Relaxed crystal structures

Tl2Mg2Te3 (R-3m), relaxed in r2SCAN+rVV10:
{"group": "R-3m", "cell": {"a": 4.305, "c": 39.315}, "sites": [["Te", "3a", 0, 0, 0], ["Te", "6c", 0, 0, 0.4177], ["Tl", "6c", 0, 0, 0.1343], ["Mg", "6c", 0, 0, 0.2904]]}

Y2MgTe4 (R-3m), relaxed in r2SCAN+rVV10:
{"group": "R-3m", "cell": {"a": 4.32, "c": 42.23}, "sites": [["Mg", "3a", 0, 0, 0], ["Y", "6c", 0, 0, 0.2456], ["Te", "6c", 0, 0, 0.1254], ["Te", "6c", 0, 0, 0.3725]]}

Tl2Mg2Te3 (R-3m), relaxed in r2SCAN+rVV10:
{"group": "R-3m", "cell": {"a": 4.276, "c": 40.102}, "sites": [["Te", "3a", 0, 0, 0], ["Te", "6c", 0, 0, 0.2502], ["Tl", "6c", 0, 0, 0.1327], ["Mg", "6c", 0, 0, 0.3757]]}

Tl2Mg2Te3 (P-3m1), relaxed in r2SCAN+rVV10:
{"group": "P-3m1", "cell": {"a": 4.256, "c": 14.518}, "sites": [["Te", "1a", 0, 0, 0], ["Mg", "2d", "1/3", "2/3", 0.1172], ["Te", "2d", "1/3", "2/3", 0.7696], ["Tl", "2c", 0, 0, 0.3682]]}

ScAl2Te4 (R-3m), relaxed in r2SCAN+rVV10:
{"group": "R-3m", "cell": {"a": 4.208, "c": 42.486}, "sites": [["Sc", "3a", 0, 0, 0], ["Al", "6c", 0, 0, 0.4319], ["Te", "6c", 0, 0, 0.2083], ["Te", "6c", 0, 0, 0.3713]]}

Al2GeTe4 (R-3m), relaxed in r2SCAN+rVV10:
{"group": "R-3m", "cell": {"a": 4.203, "c": 42.649}, "sites": [["Ge", "3a", 0, 0, 0], ["Al", "6c", 0, 0, 0.4312], ["Te", "6c", 0, 0, 0.2078], ["Te", "6c", 0, 0, 0.3718]]}

Be2ZrTe4 (R-3m), relaxed in r2SCAN+rVV10:
{"group": "R-3m", "cell": {"a": 3.98, "c": 40.016}, "sites": [["Zr", "3a", 0, 0, 0], ["Be", "6c", 0, 0, 0.4426], ["Te", "6c", 0, 0, 0.2084], ["Te", "6c", 0, 0, 0.3776]]}
